Relaxed point defects in Hf2InN (P63/mmc)

Each is one defect in a periodic cell, named by the atoms that it adds and removes. Nearby atoms may have rearranged, and its site needn't be the most stable one. Unless it was free, the lattice is the bulk crystal's, which may come from another functional.

As in place of one N atom (AsHf36In18N17), relaxed in r2SCAN:
72
Lattice="-9.6967 0 0 4.8483 -8.3976 0 0 0 14.7992" pbc="T T T"
N -3.215 -5.569 0
N 3.215 -5.569 0
N -4.848 -2.799 0.022
N -1.633 -2.828 0
N 1.633 -2.828 0
N -6.431 0 0
N -3.266 0 0
As 0 0 0
Hf -3.065 -7.368 1.349
Hf 0 -7.448 1.267
Hf 3.065 -7.368 1.349
Hf -4.848 -4.658 1.261
Hf -1.602 -4.673 1.267
Hf 1.602 -4.673 1.267
Hf 0 -2.059 1.349
Hf -6.459 -1.87 1.261
Hf -3.238 -1.87 1.261
In -4.848 -6.524 3.713
In -6.468 -3.734 3.709
In -3.229 -3.734 3.709
In -8.074 -0.937 3.713
In -4.848 -0.929 3.709
In -1.623 -0.937 3.713
In -1.582 -6.512 3.762
In 1.582 -6.512 3.762
In 0 -3.771 3.762
Hf -3.236 -7.467 6.153
Hf 0 -7.467 6.168
Hf 3.236 -7.467 6.153
Hf -4.848 -4.665 6.155
Hf -1.619 -4.664 6.168
Hf 1.619 -4.664 6.168
Hf -6.464 -1.867 6.155
Hf -3.233 -1.867 6.155
Hf 0 -1.862 6.153
N -3.236 -5.604 7.4
N 0 -5.598 7.4
N 3.236 -5.604 7.4
N -4.848 -2.799 7.399
N -1.613 -2.793 7.4
N 1.613 -2.793 7.4
N -6.471 0 7.4
N -3.225 0 7.4
N 0 0 7.4
Hf -4.848 -6.536 8.646
Hf -1.615 -6.531 8.644
Hf 1.615 -6.531 8.644
Hf -6.467 -3.734 8.632
Hf -3.23 -3.734 8.632
Hf 0 -3.733 8.644
Hf -8.084 -0.931 8.646
Hf -4.848 -0.93 8.632
Hf -1.612 -0.931 8.646
In -4.848 -4.626 11.037
In -6.431 -1.886 11.037
In -3.266 -1.886 11.037
In -3.225 -7.461 11.086
In 0 -7.468 11.09
In 3.225 -7.461 11.086
In -1.62 -4.663 11.09
In 1.62 -4.663 11.09
In 0 -1.874 11.086
Hf -1.61 -6.528 13.538
Hf 1.61 -6.528 13.538
Hf -4.848 -6.339 13.45
Hf -6.45 -3.724 13.532
Hf -3.246 -3.724 13.532
Hf 0 -3.739 13.538
Hf -7.914 -1.029 13.45
Hf -1.783 -1.029 13.45
Hf -4.848 -0.949 13.532
N 0 -5.598 14.777
